Relaxed surfaces of LaCuSb2 (I4/mmm)

Miller indices refer to the conventional cell with roughly a = 4.4 Å, c = 21.1 Å. A slab's termination, or an adsorbate's site, needn't be the most stable one. Unless it was free, the lattice is the bulk crystal's, which may come from another functional.

A (101) slab (12 Cu, 12 La and 24 Sb atoms), relaxed in r2SCAN:
48
Lattice="8.7189 0 0 -2.1797 10.8111 0 0 0 28.4498" pbc="T T F"
Sb -0.002 0.196 7.833
Sb 6.528 4.641 8.439
Sb 2.181 4.712 8.449
Cu -0.016 5.521 9.41
Cu 4.367 5.51 9.417
La 6.535 8.073 9.474
La 2.181 8.085 9.617
Sb -0.008 10.745 9.715
Sb 4.366 10.745 9.718
La 0.001 2.598 10.235
La 4.361 2.612 10.384
Cu 6.544 5.217 11.038
Cu 2.173 5.246 11.064
Sb -0.009 6.832 11.566
Sb 4.367 6.822 11.57
Sb 6.539 10.348 11.889
Sb 2.18 10.31 12.095
Sb 2.171 3.255 12.742
Sb 6.548 3.255 12.752
Cu 0 4.736 13.24
Cu 4.359 4.708 13.246
La 6.539 7.415 13.843
La 2.179 7.406 13.874
Sb 0 9.932 14.225
Sb 4.359 9.932 14.225
La 0 1.647 14.576
La 4.359 1.638 14.606
Cu 2.18 4.317 15.21
Cu 6.539 4.345 15.203
Sb 0.009 5.798 15.708
Sb 4.351 5.799 15.698
Sb 6.539 9.555 16.355
Sb 2.18 9.516 16.561
Sb 2.189 2.221 16.883
Sb 6.532 2.231 16.88
Cu 0.007 3.807 17.386
Cu 4.355 3.836 17.412
La 6.538 6.441 18.066
La 2.179 6.455 18.215
Sb 0.008 9.12 18.735
Sb 4.353 9.12 18.732
La -0.001 0.969 18.833
La 4.363 0.981 18.975
Cu 2.196 3.532 19.04
Cu 6.532 3.543 19.033
Sb -0.001 4.342 20.001
Sb 4.37 4.412 20.011
Sb 2.182 8.857 20.617

A (101) slab (6 Cu, 6 La and 12 Sb atoms), relaxed in r2SCAN with the first 8 atoms held:
24
Lattice="4.3595 0 0 -2.1797 10.8111 0 0 0 27.6901" pbc="T T F"
Sb 2.18 10.372 12.09
Sb 2.18 3.251 12.85
Cu 0 4.746 13.157
La 2.18 7.348 13.693
Sb 0 9.932 14.225
La 0 1.705 14.757
Cu 2.18 4.307 15.292
Sb 0 5.802 15.6
Sb 0 0.253 7.822
Sb 2.18 4.6 8.455
Cu 0 5.491 9.333
La 2.18 8.109 9.457
Sb 0 10.75 9.717
La 0 2.583 10.321
Cu 2.18 5.174 11.065
Sb 0 6.82 11.458
Sb 2.18 9.501 16.623
Sb 2.18 2.249 16.991
Cu 0 3.9 17.398
La 2.18 6.444 18.038
Sb 0 9.161 18.708
La 0 1.062 18.952
Cu 2.18 3.591 19.129
Sb 0 4.518 20.001

A (105) slab (16 Cu, 16 La and 32 Sb atoms), relaxed in r2SCAN:
64
Lattice="8.7189 0 0 -2.1797 15.1957 0 0 0 27.7915" pbc="T T F"
Sb 6.533 0.211 7.889
Sb 2.177 4.237 9.011
Cu 2.18 6.812 9.004
Cu 6.538 6.902 9.049
Sb 6.543 4.345 9.123
Sb 2.265 13.907 9.2
Sb 6.454 13.89 9.186
La 2.172 10.549 9.303
La 6.551 10.512 9.301
Sb 0.021 8.166 9.368
Sb 4.339 8.182 9.382
Cu 4.328 5.544 9.734
Cu 0.034 5.532 9.767
La -0.08 2 9.871
La 4.442 2.013 9.886
Sb 4.369 12.436 10.821
Sb -0.01 12.239 10.991
Cu 2.16 3.686 11.622
Cu 6.562 3.673 11.69
La 2.186 7.238 11.962
La 6.536 7.221 11.974
Sb 2.182 1.073 12.089
Sb 6.536 1.081 12.184
Sb 4.356 4.821 12.523
Sb 2.157 10.613 12.48
Sb 6.563 10.616 12.474
Sb 0.008 4.861 12.572
La 2.173 13.936 12.823
La 6.544 13.949 12.826
Cu 0.026 2.287 13.029
Cu 4.33 2.25 13.1
Sb 0.003 8.933 13.907
Sb 4.357 8.952 13.885
Cu 2.21 0.439 14.692
Cu 6.514 0.402 14.762
La 2.186 3.949 14.969
La 6.534 3.936 14.966
Sb 4.352 13.023 15.22
Sb 2.202 7.271 15.311
Sb 6.515 7.269 15.317
Sb 0.004 13.064 15.268
Sb 0.003 1.608 15.608
Sb 4.358 1.616 15.703
La 2.173 10.647 15.83
La 6.543 10.664 15.817
Cu 6.516 14.212 16.102
Cu 2.2 14.199 16.169
Sb 4.369 5.646 16.8
Sb -0.01 5.449 16.97
La 2.097 0.676 17.906
La 6.62 0.689 17.921
Cu 4.325 12.353 18.024
Cu 0.032 12.341 18.057
Sb 0.021 9.703 18.409
Sb 4.338 9.719 18.423
La 2.187 7.336 18.488
La 6.528 7.372 18.491
Sb 2.094 3.978 18.591
Sb 6.624 3.994 18.605
Cu 6.54 10.983 18.742
Sb 6.536 13.54 18.669
Cu 2.18 11.073 18.787
Sb 2.182 13.648 18.781
Sb 0.006 2.478 19.903

A (103) slab (12 Cu, 12 La and 24 Sb atoms), relaxed in r2SCAN:
48
Lattice="8.7189 0 0 -2.1797 12.4455 0 0 0 26.7676" pbc="T T F"
Sb 6.54 0.147 7.839
Sb 2.164 4.835 8.09
Sb 6.539 4.976 8.127
La 4.476 2.42 9.25
Cu 4.321 5.454 9.246
La -0.121 2.418 9.255
Cu 0.021 5.458 9.275
Sb 2.248 11.309 9.346
Sb 6.476 11.32 9.362
La 2.186 7.842 10.192
La 6.533 7.847 10.207
Cu 2.165 4.577 10.769
Cu 6.56 4.581 10.774
Sb 4.36 10.202 11.206
Sb 0 10.036 11.46
Sb 2.194 2.061 11.553
Sb 6.522 2.129 11.708
Sb 4.358 5.939 11.713
Sb 0.007 5.966 11.74
Cu 0.059 3.401 12.401
Cu 4.292 3.38 12.542
La 2.166 12.31 12.671
La 6.552 12.331 12.681
Sb 2.18 9.01 13.384
Sb 6.539 9.01 13.384
La 2.193 5.709 14.097
La 6.527 5.688 14.086
Cu 2.248 2.194 14.226
Cu 6.48 2.173 14.367
Sb 4.353 12.053 15.027
Sb 0.017 3.445 15.059
Sb 0.001 12.081 15.054
Sb 4.345 3.512 15.215
Sb 4.36 7.983 15.308
Sb 0 7.817 15.561
Cu -0.021 0.993 15.994
Cu 4.374 0.997 15.998
La 2.174 10.177 16.575
La 6.545 10.172 16.561
Sb 2.112 6.71 17.421
Sb 6.603 6.699 17.405
Cu 2.218 0.12 17.521
Cu 6.519 0.116 17.493
La 2.063 3.154 17.518
La 6.66 3.156 17.513
Sb 0 0.597 18.641
Sb 4.376 0.739 18.677
Sb -0.001 5.427 18.929

A (112) slab (16 Cu, 16 La and 32 Sb atoms), relaxed in r2SCAN:
64
Lattice="6.1652 0 0 0 22.0574 0 0 0 27.479" pbc="T T F"
Sb 0 13.213 8.111
La 3.083 12.344 8.532
Cu 1.252 15.32 8.543
Cu 4.913 15.32 8.543
La 3.083 2.046 9.032
Sb 0 3.042 9.172
Sb 1.493 9.441 9.177
Sb 4.672 9.441 9.177
Sb 3.083 16.812 9.385
Sb 1.473 21.075 9.363
Sb 4.692 21.075 9.363
Sb 3.083 5.39 9.826
La 0 18.085 9.924
La 0 6.45 10.048
Cu 1.812 14.853 10.882
Cu 4.354 14.853 10.882
Cu 1.526 3.788 11.195
Cu 4.639 3.788 11.195
La 0 11.704 11.252
Sb 3.083 12.692 11.627
La 0 0.932 11.745
Sb 1.532 8.812 12.027
Sb 4.634 8.812 12.027
Sb 1.571 20.042 12.14
Sb 4.594 20.042 12.14
Sb 3.083 1.921 12.224
Sb 0 15.94 12.401
La 3.083 17.124 12.849
Sb 0 4.891 13.002
La 3.083 6.004 13.117
Cu 1.472 13.946 13.39
Cu 4.693 13.946 13.39
Cu 1.472 2.942 14.089
Cu 4.693 2.942 14.089
La 3.083 10.883 14.362
Sb 0 11.997 14.477
La 3.083 21.821 14.63
Sb 0 0.948 15.078
Sb 3.083 14.966 15.255
Sb 1.571 18.903 15.339
Sb 4.594 18.903 15.339
Sb 1.532 8.076 15.452
Sb 4.634 8.076 15.452
La 0 15.956 15.734
Sb 3.083 4.196 15.852
La 0 5.184 16.227
Cu 1.526 13.1 16.284
Cu 4.639 13.1 16.284
Cu 1.812 2.035 16.597
Cu 4.354 2.035 16.597
La 0 10.438 17.431
La 0 20.86 17.555
Sb 3.083 11.498 17.653
Sb 3.083 0.076 18.094
Sb 1.473 17.87 18.116
Sb 4.692 17.87 18.116
Sb 1.493 7.447 18.302
Sb 4.672 7.447 18.302
Sb 0 13.846 18.307
La 3.083 14.842 18.447
Cu 1.252 1.568 18.936
Cu 4.913 1.568 18.936
La 3.083 4.544 18.947
Sb 0 3.674 19.367

A (114) slab (8 Cu, 8 La and 16 Sb atoms), relaxed in r2SCAN with the first 16 atoms held:
32
Lattice="6.1652 0 0 3.0826 12.2531 0 0 0 24.76" pbc="T T F"
Sb 3.083 4.344 10.484
Cu 1.541 2.249 11.048
Cu 4.624 2.249 11.048
Sb 4.624 8.376 11.048
Sb 7.707 8.376 11.048
La 3.083 11.431 11.043
La 6.165 5.32 11.053
Sb 3.083 0.154 11.612
Sb 6.165 2.793 13.148
Cu 1.541 0.698 13.712
Cu 4.624 0.698 13.712
La 3.083 3.769 13.717
Sb 4.624 6.825 13.712
Sb 7.707 6.825 13.712
La 6.165 9.88 13.707
Sb 3.083 10.857 14.276
Sb 6.165 5.784 7.675
La 3.083 6.852 8.414
Sb 4.538 9.895 8.409
Sb 7.792 9.895 8.409
La 3.083 0.613 8.559
Cu 1.277 3.806 8.745
Cu 4.889 3.806 8.745
Sb 6.165 1.576 8.777
Sb 3.083 1.371 15.983
Cu 4.889 11.394 16.015
Cu 7.442 11.394 16.015
La 6.165 2.334 16.201
La 3.083 8.348 16.346
Sb 1.627 5.305 16.351
Sb 4.538 5.305 16.351
Sb 6.165 9.417 17.085

A (107) slab (20 Cu, 20 La and 40 Sb atoms), relaxed in r2SCAN:
80
Lattice="8.7189 0 0 -2.1797 18.5726 0 0 0 28.0677" pbc="T T F"
Sb 0.005 2.087 8.073
Sb 6.599 7.641 8.347
Sb 2.116 7.629 8.393
Cu 4.359 8.843 8.782
Cu 2.155 10.147 8.834
Cu 6.555 10.15 8.832
Sb 2.045 0.286 8.899
Sb 6.688 0.304 8.92
La -0.012 5.328 9.019
La 4.373 5.57 9.168
Cu -0.015 8.663 9.548
Sb -0.013 11.325 9.503
Sb 4.368 11.342 9.461
La 2.166 13.6 9.654
La 6.543 13.695 9.765
Sb 6.543 17.061 9.872
Sb 2.175 16.796 10.239
Sb 2.228 3.928 10.846
Sb 6.498 3.967 10.947
Cu 2.128 6.63 10.928
Cu 6.599 6.699 10.891
La 4.347 1.436 11.196
La 0.016 1.585 11.337
Sb 0.058 15.191 11.582
Sb 4.301 15.18 11.581
La 2.203 9.954 11.838
La 6.516 9.949 11.862
Cu 0.061 4.885 12.127
Sb 4.354 7.438 12.102
Sb 0.011 7.546 12.145
Cu 4.312 4.718 12.284
Sb 2.18 13.261 12.847
Sb 6.534 13.205 12.909
Sb 6.531 0.31 13.302
Cu 2.294 3.077 13.359
Sb 2.185 0.401 13.503
Cu 6.438 2.958 13.46
La 6.539 16.484 13.683
La 2.176 16.522 13.776
Sb 0 11.41 14.034
Sb 4.359 11.41 14.034
La 6.543 6.298 14.292
La 2.18 6.335 14.384
Cu 4.461 1.289 14.608
Sb -0.006 3.845 14.565
Cu -0.115 1.169 14.708
Sb 4.368 3.937 14.765
Sb 2.185 9.615 15.159
Sb 6.539 9.559 15.221
Cu 4.407 18.101 15.784
Sb -0.011 15.273 15.923
Cu -0.061 17.934 15.941
Sb 4.365 15.382 15.966
La 2.203 12.87 16.206
La 6.515 12.865 16.23
Sb -0.058 7.628 16.486
Sb 4.418 7.639 16.487
La 2.163 2.661 16.731
La 6.551 2.811 16.872
Sb 4.4 0.279 17.121
Cu 6.591 16.189 17.14
Sb 8.671 0.318 17.222
Cu 2.12 16.121 17.177
Sb 6.544 6.023 17.829
Sb 2.176 5.758 18.195
La 2.176 9.124 18.303
La 6.553 9.219 18.414
Cu 0.015 14.156 18.52
Sb 0.013 11.494 18.564
Sb 4.351 11.478 18.607
La 4.346 17.25 18.9
La 0.012 17.491 19.049
Sb 4.211 3.943 19.147
Sb 0.135 3.96 19.169
Cu 2.164 12.669 19.236
Cu 6.563 12.672 19.234
Cu 4.36 13.976 19.286
Sb 2.12 15.179 19.721
Sb 6.603 15.19 19.675
Sb 2.175 2.16 19.994

A (116) slab (10 Cu, 10 La and 20 Sb atoms), relaxed in r2SCAN:
40
Lattice="6.1652 0 0 0 14.0589 0 0 0 27.2491" pbc="T T F"
La 3.004 4.686 8.651
Sb 6.087 9.208 8.745
Sb 6.087 4.846 8.85
Sb 3.006 1.606 8.993
Cu 1.16 7.086 9.437
Cu 4.85 7.086 9.438
La 3.005 10.021 9.567
Sb 1.55 13.084 10.089
Sb 4.46 13.083 10.09
La 6.087 1.959 10.589
Cu 1.215 5.115 11.237
Cu 4.793 5.112 11.239
Sb 3.005 7.152 11.206
Sb 3.005 3.096 11.532
La 6.087 8.226 12.103
Sb 1.546 11.103 12.33
Sb 4.463 11.103 12.331
La 3.005 14.038 12.937
Sb 6.088 5.222 13.543
Cu 1.257 2.974 13.625
Cu 4.753 2.974 13.625
Sb 6.088 0.726 13.706
La 3.005 5.969 14.312
Sb 1.546 8.904 14.919
Sb 4.463 8.904 14.918
La 6.087 11.781 15.146
Sb 3.005 2.852 15.717
Cu 1.215 0.833 16.012
Cu 4.793 0.836 16.01
Sb 3.005 12.855 16.043
La 6.087 3.989 16.66
Sb 1.55 6.923 17.16
Sb 4.46 6.924 17.159
La 3.005 9.986 17.683
Cu 1.16 12.921 17.812
Cu 4.85 12.921 17.811
Sb 3.006 4.342 18.256
Sb 6.087 1.102 18.4
Sb 6.087 10.799 18.504
La 3.004 1.262 18.598

A (110) slab (16 Cu, 16 La and 32 Sb atoms), relaxed in r2SCAN:
64
Lattice="6.1652 0 0 0 21.1783 0 0 0 27.9704" pbc="T T F"
Sb 1.623 10.231 7.888
Sb 4.543 10.231 7.888
Cu 1.827 15.947 8.654
Cu 4.338 15.947 8.654
Sb 3.083 18.095 8.74
Sb 0 14.269 9.056
La 3.083 12.925 9.24
La 0 18.804 9.375
Sb 3.083 4.049 9.508
La 3.083 7.594 9.486
La 0 3.089 9.617
Sb 0 6.492 9.579
Sb 1.543 0.265 10.719
Sb 4.622 0.265 10.719
Sb 1.541 10.374 10.779
Sb 4.624 10.374 10.779
Cu 1.271 15.698 11.031
Cu 4.894 15.698 11.031
Cu 1.616 5.315 11.287
Cu 4.55 5.315 11.287
Sb 3.083 14.271 12.23
La 3.083 18.698 12.188
La 0 12.962 12.31
Sb 0 17.624 12.267
La 3.083 2.684 12.555
La 0 7.961 12.574
Sb 0 3.813 12.739
Sb 3.083 6.865 12.78
Cu 1.53 15.899 13.663
Cu 4.635 15.899 13.663
Sb 1.546 21.174 13.818
Sb 4.619 21.174 13.818
Sb 1.546 10.585 14.152
Sb 4.619 10.585 14.152
Cu 1.53 5.31 14.307
Cu 4.635 5.31 14.307
Sb 0 14.402 15.231
Sb 3.083 17.454 15.191
La 3.083 13.273 15.416
La 0 18.55 15.396
La 0 2.372 15.66
Sb 3.083 3.681 15.741
Sb 0 7.035 15.703
La 3.083 8.109 15.782
Cu 1.616 15.904 16.683
Cu 4.55 15.904 16.683
Cu 1.271 5.109 16.939
Cu 4.894 5.109 16.939
Sb 1.541 20.963 17.191
Sb 4.624 20.963 17.191
Sb 1.543 10.854 17.251
Sb 4.622 10.854 17.251
La 0 13.678 18.353
Sb 0 17.081 18.392
Sb 3.083 14.638 18.463
La 3.083 18.183 18.485
La 0 8.215 18.595
La 3.083 2.336 18.731
Sb 0 3.679 18.914
Sb 3.083 7.506 19.231
Cu 1.827 5.358 19.317
Cu 4.338 5.358 19.317
Sb 1.623 20.82 20.083
Sb 4.543 20.82 20.083
